Relaxed surfaces of Hf2NiGa3 (Cm)

Miller indices refer to the conventional cell with roughly a = 9.7 Å, b = 4.2 Å, c = 6.4 Å, beta = 130.8°. A slab's termination, or an adsorbate's site, needn't be the most stable one. Unless it was free, the lattice is the bulk crystal's, which may come from another functional.

A (11-2) slab (12 Ga, 8 Hf and 4 Ni atoms), relaxed in r2SCAN with the first 12 atoms held:
24
Lattice="5.2601 0 0 1.8398 7.6581 0 0 0 23.3503" pbc="T T F"
Ni 4.364 6.827 9.901
Hf 3.887 1.808 10.508
Ga 1.217 3.23 10.454
Hf 1.747 6.026 10.695
Ga 4.397 4.66 10.804
Ga 1.265 0.801 11.047
Ni 2.757 3.902 12.303
Ga 4.87 0.306 12.856
Hf 4.12 6.541 12.909
Hf 5.401 3.101 13.097
Ga 2.79 1.735 13.205
Ga 1.498 5.535 13.449
Ga 2.798 6.201 7.918
Ga 2.595 3.752 8.069
Hf 5.326 5.008 8.219
Ga 4.287 0.074 8.325
Hf 1.655 1.181 8.342
Ni 4.603 2.496 8.311
Ni 1.19 1.027 14.812
Hf 2.603 3.609 15.163
Hf 3.797 0.362 15.417
Ga 5.168 5.099 15.442
Ga 2.938 6.459 15.596
Ga 5.111 2.653 15.931

A (11-2) slab (12 Ga, 8 Hf and 4 Ni atoms), relaxed in r2SCAN with the first 13 atoms held:
24
Lattice="5.2601 0 0 1.8398 7.6581 0 0 0 23.3503" pbc="T T F"
Ga 2.798 6.201 6.668
Ga 2.595 3.752 6.819
Hf 5.326 5.008 6.969
Ga 4.287 0.074 7.075
Hf 1.655 1.181 7.092
Ni 4.603 2.496 7.061
Ni 4.364 6.827 8.651
Ga 1.217 3.23 9.204
Hf 3.887 1.808 9.258
Hf 1.747 6.026 9.445
Ga 4.397 4.66 9.554
Ga 1.265 0.801 9.797
Ni 2.757 3.902 11.053
Ga 4.91 0.322 11.642
Hf 4.142 6.538 11.683
Ga 2.721 1.709 11.876
Hf 5.327 3.154 11.866
Ga 1.458 5.541 12.184
Ni 1.188 1.057 13.569
Hf 2.615 3.612 13.867
Hf 3.758 0.422 14.163
Ga 5.183 5.144 14.233
Ga 2.897 6.477 14.326
Ga 5.117 2.687 14.689

A (11-2) slab with H added as an adsorbate (12 Ga, 1 H, 8 Hf and 4 Ni atoms), relaxed in r2SCAN with the first 13 atoms held:
25
Lattice="5.2601 0 0 1.8398 7.6581 0 0 0 23.3503" pbc="T T F"
Ga 5.111 2.653 6.169
Ga 2.938 6.459 6.505
Hf 3.797 0.362 6.683
Ga 5.168 5.099 6.658
Hf 2.603 3.609 6.938
Ni 1.19 1.027 7.288
Ga 1.498 5.535 8.651
Ga 2.79 1.735 8.895
Hf 5.401 3.101 9.004
Ga 4.87 0.306 9.245
Hf 4.12 6.541 9.191
Ni 2.757 3.902 9.797
Ga 1.265 0.801 11.053
Ga 4.404 4.705 11.276
Hf 1.792 5.985 11.405
Hf 3.81 1.828 11.493
Ga 1.182 3.228 11.716
Ni 4.462 6.872 12.262
Ga 4.415 0.079 13.642
Ga 2.854 3.953 13.609
Hf 1.737 1.376 13.834
Ni 4.62 2.447 13.795
Hf 5.51 4.902 13.927
Ga 2.992 6.324 14.239
H 5.767 2.929 14.835

A (11-2) slab with H added as an adsorbate (12 Ga, 1 H, 8 Hf and 4 Ni atoms), relaxed in r2SCAN with the first 13 atoms held:
25
Lattice="5.2601 0 0 1.8398 7.6581 0 0 0 23.3503" pbc="T T F"
Ga 2.798 6.201 6.668
Ga 2.595 3.752 6.819
Hf 5.326 5.008 6.969
Ga 4.287 0.074 7.075
Hf 1.655 1.181 7.092
Ni 4.603 2.496 7.061
Ni 4.364 6.827 8.651
Ga 1.217 3.23 9.204
Hf 3.887 1.808 9.258
Hf 1.747 6.026 9.445
Ga 4.397 4.66 9.554
Ga 1.265 0.801 9.797
Ni 2.757 3.902 11.053
Ga 4.93 0.338 11.641
Hf 4.162 6.539 11.696
Ga 2.703 1.701 11.87
Hf 5.296 3.179 11.881
Ga 1.472 5.552 12.176
Ni 1.189 1.086 13.665
Hf 2.607 3.612 13.848
Hf 3.809 0.442 14.158
Ga 5.182 5.185 14.241
Ga 2.9 6.473 14.331
H 2.329 1.719 14.692
Ga 5.08 2.755 14.684

A (11-2) slab (12 Ga, 8 Hf and 4 Ni atoms), relaxed in r2SCAN with the first 13 atoms held:
24
Lattice="5.2601 0 0 1.8398 7.6581 0 0 0 23.3503" pbc="T T F"
Ga 5.111 2.653 6.169
Ga 2.938 6.459 6.505
Hf 3.797 0.362 6.683
Ga 5.168 5.099 6.658
Hf 2.603 3.609 6.938
Ni 1.19 1.027 7.288
Ga 1.498 5.535 8.651
Ga 2.79 1.735 8.895
Hf 5.401 3.101 9.004
Ga 4.87 0.306 9.245
Hf 4.12 6.541 9.191
Ni 2.757 3.902 9.797
Ga 1.265 0.801 11.053
Ga 4.447 4.668 11.247
Hf 1.82 5.974 11.417
Hf 3.817 1.843 11.49
Ga 1.233 3.235 11.836
Ni 4.444 6.824 12.262
Ga 4.403 0.115 13.654
Ni 4.651 2.532 13.686
Hf 1.75 1.212 13.784
Hf 5.398 5.02 13.891
Ga 2.681 3.774 14.213
Ga 2.868 6.227 14.208
